Relaxed surfaces of EuSiF6 (R-3m)

Miller indices refer to the conventional cell with roughly a = 7.0 Å, c = 6.6 Å. A slab's termination, or an adsorbate's site, needn't be the most stable one. Unless it was free, the lattice is the bulk crystal's, which may come from another functional.

A (11-20) slab (3 Eu, 18 F and 3 Si atoms, net moment 21 μB), relaxed in r2SCAN:
24
Lattice="4.6022 0 0 -1.3858 5.8364 0 0 0 24.803" pbc="T T F"
F 3.327 0.69 7.707
F -0.111 5.146 7.707
Si 2.301 0 8.818
F 1.457 1.495 8.846
F 1.76 4.341 8.846
Eu -0.693 2.918 9.022
F 3.333 0.599 10.063
F -0.116 5.238 10.063
F 0.529 2.364 11.223
F 2.688 3.472 11.223
Eu 0 0 12.402
F 2.323 1.39 12.402
Si 1.608 2.918 12.402
F 0.893 4.447 12.402
F 0.529 2.364 13.58
F 2.688 3.472 13.58
F 3.333 0.599 14.74
F -0.116 5.238 14.74
Eu -0.693 2.918 15.781
Si 2.301 0 15.985
F 1.457 1.495 15.957
F 1.76 4.341 15.957
F 3.327 0.69 17.096
F -0.111 5.146 17.096

A (10-10) slab (6 Eu, 36 F and 6 Si atoms, net moment 42 μB), relaxed in r2SCAN:
48
Lattice="6.664 0 0 0 6.9813 0 0 0 28.2637" pbc="T T F"
F 4.471 3.491 7.769
F 2.354 2.333 8.406
F 2.354 4.649 8.406
Si 3.379 3.491 9.035
Eu 0.099 3.491 9.246
F 2.235 0 9.817
F 4.376 2.281 9.771
F 4.376 4.7 9.771
F 0.154 1.176 10.263
F 0.154 5.806 10.263
F 2.408 3.491 10.483
Si 1.117 0 11.037
Eu 4.377 0 11.138
F 2.033 1.191 11.834
F 6.549 3.491 11.751
F 2.033 5.791 11.834
F 0.003 0 12.321
F 4.546 2.313 12.458
F 4.546 4.668 12.458
Eu 2.23 3.491 13.096
Si 5.554 3.491 13.132
F 4.314 0 13.756
F 6.564 2.307 13.788
F 6.564 4.674 13.788
F 2.321 1.184 14.475
F 4.572 3.491 14.507
F 2.321 5.798 14.475
Si 3.331 0 15.132
Eu 6.655 0 15.168
F 4.34 1.178 15.806
F 4.34 5.804 15.806
F 2.219 3.491 15.943
F 0.188 2.3 16.43
F 0.188 4.681 16.43
F 2.337 0 16.513
Eu 4.508 3.491 17.126
Si 1.104 3.491 17.226
F 6.478 0 17.781
F 2.067 2.315 18.001
F 2.067 4.666 18.001
F 6.651 3.491 18.447
F 4.509 1.21 18.492
F 4.509 5.772 18.492
Eu 2.122 0 19.018
Si 5.506 0 19.229
F 6.532 1.158 19.857
F 6.532 5.823 19.857
F 4.414 0 20.495

A (01-12) slab (4 Eu, 24 F and 4 Si atoms, net moment 28 μB), relaxed in r2SCAN:
32
Lattice="4.6022 0 0 0 6.9813 0 0 0 27.2869" pbc="T T F"
F 3.704 0 7.734
F 1.92 1.276 8.742
F 1.92 5.706 8.742
Si 2.944 0 9.16
Eu 0.64 3.491 9.488
F 4.065 1.19 9.821
F 4.065 5.792 9.821
F 2.985 3.491 10.649
F 2.255 0 10.751
F 1.227 2.319 11.686
F 1.227 4.662 11.686
Eu 4.573 0 12.057
Si 2.324 3.491 12.246
F 3.405 2.309 12.731
F 3.405 4.673 12.731
F 2.275 0 13.513
F 1.634 3.491 13.774
F 0.504 1.182 14.555
F 0.504 5.799 14.555
Si 1.586 0 15.041
Eu 3.938 3.491 15.23
F 2.683 1.171 15.601
F 2.683 5.81 15.601
F 1.654 3.491 16.536
F 0.924 0 16.638
F 4.446 2.301 17.466
F 4.446 4.68 17.466
Eu 3.269 0 17.799
Si 0.965 3.491 18.127
F 1.99 2.215 18.545
F 1.99 4.766 18.545
F 0.206 3.491 19.553

A (10-11) slab (6 Eu, 36 F and 6 Si atoms, net moment 42 μB), relaxed in r2SCAN:
48
Lattice="5.9986 0 0 0 6.9813 0 0 0 28.8933" pbc="T T F"
Eu 5.992 0 8.207
F 5.32 2.286 8.687
F 5.32 4.695 8.687
F 2.153 1.148 8.85
F 2.153 5.833 8.85
F 4.147 0 9.677
F 1.126 3.491 9.707
Si 5.46 3.491 9.893
Si 2.488 0 10.028
F 3.836 3.491 10.183
F 0.833 0 10.473
F 5.692 2.29 11.108
F 5.692 4.692 11.108
F 2.802 1.179 11.189
F 2.802 5.802 11.189
Eu 1.966 3.491 12.045
Eu 4.932 0 12.33
F 1.13 1.182 13.28
F 4.098 2.31 13.259
F 4.098 4.671 13.259
F 1.13 5.8 13.28
F 3.079 0 14.12
F 0.044 3.491 14.086
Si 4.383 3.491 14.434
Si 1.425 0 14.459
F 5.764 0 14.807
F 2.729 3.491 14.773
F 1.711 1.18 15.635
F 4.678 2.309 15.613
F 4.678 4.672 15.613
F 1.711 5.801 15.635
Eu 0.877 3.491 16.564
Eu 3.842 0 16.849
F 3.006 2.312 17.704
F 3.006 4.67 17.704
F 0.117 1.201 17.785
F 0.117 5.78 17.785
F 4.976 3.491 18.421
F 1.973 0 18.71
Si 3.32 3.491 18.866
Si 0.349 0 19
F 4.682 0 19.186
F 1.661 3.491 19.217
F 3.656 2.342 20.044
F 3.656 4.639 20.044
F 0.488 1.204 20.206
F 0.488 5.777 20.206
Eu 5.815 3.491 20.686

A (12-32) slab (6 Eu, 36 F and 6 Si atoms, net moment 42 μB), relaxed in r2SCAN:
48
Lattice="5.9986 0 0 -1.0632 8.2939 0 0 0 28.1419" pbc="T T F"
F 2.171 7.537 7.7
F 2.298 5.491 9.025
F 4.117 7.088 9.086
Si 2.442 7.167 9.25
F 3.796 0.605 9.641
Eu 3.037 3.037 9.623
F 5.171 4.367 9.632
F 0.84 7.414 9.696
F 5.32 2.446 10.919
F 1.199 3.981 10.931
F 2.756 6.836 10.974
Si -0.46 4.105 11.245
Eu 4.905 8.123 11.192
F 2.119 1.593 11.495
F 3.87 4.25 11.597
F -0.222 5.74 11.563
F 4.069 1.053 12.842
F 1.084 7.887 12.77
F -0.143 3.782 12.863
Si 2.413 1.22 13.133
Eu 1.955 5.447 13.127
F 0.765 1.381 13.429
F 4.155 6.923 13.376
F 2.689 2.848 13.499
F 4.182 4.925 14.643
F 0.108 6.392 14.713
F 2.717 0.851 14.766
Eu 4.917 2.326 15.015
Si 4.459 6.553 15.009
F 1.016 3.991 15.279
F 2.803 6.72 15.3
F 4.724 8.18 15.372
F 3.002 3.523 16.545
F 1.095 2.033 16.579
F 4.753 6.18 16.647
Si 1.333 3.668 16.897
Eu 0.903 7.944 16.95
F 4.115 0.937 17.167
F -0.326 3.792 17.211
F 1.552 5.327 17.223
F 0.033 0.359 18.446
F 1.701 3.406 18.51
Eu 3.835 4.736 18.519
F 3.076 7.168 18.501
Si 4.43 0.606 18.892
F 2.754 0.685 19.056
F 4.574 2.282 19.117
F 4.701 0.236 20.442
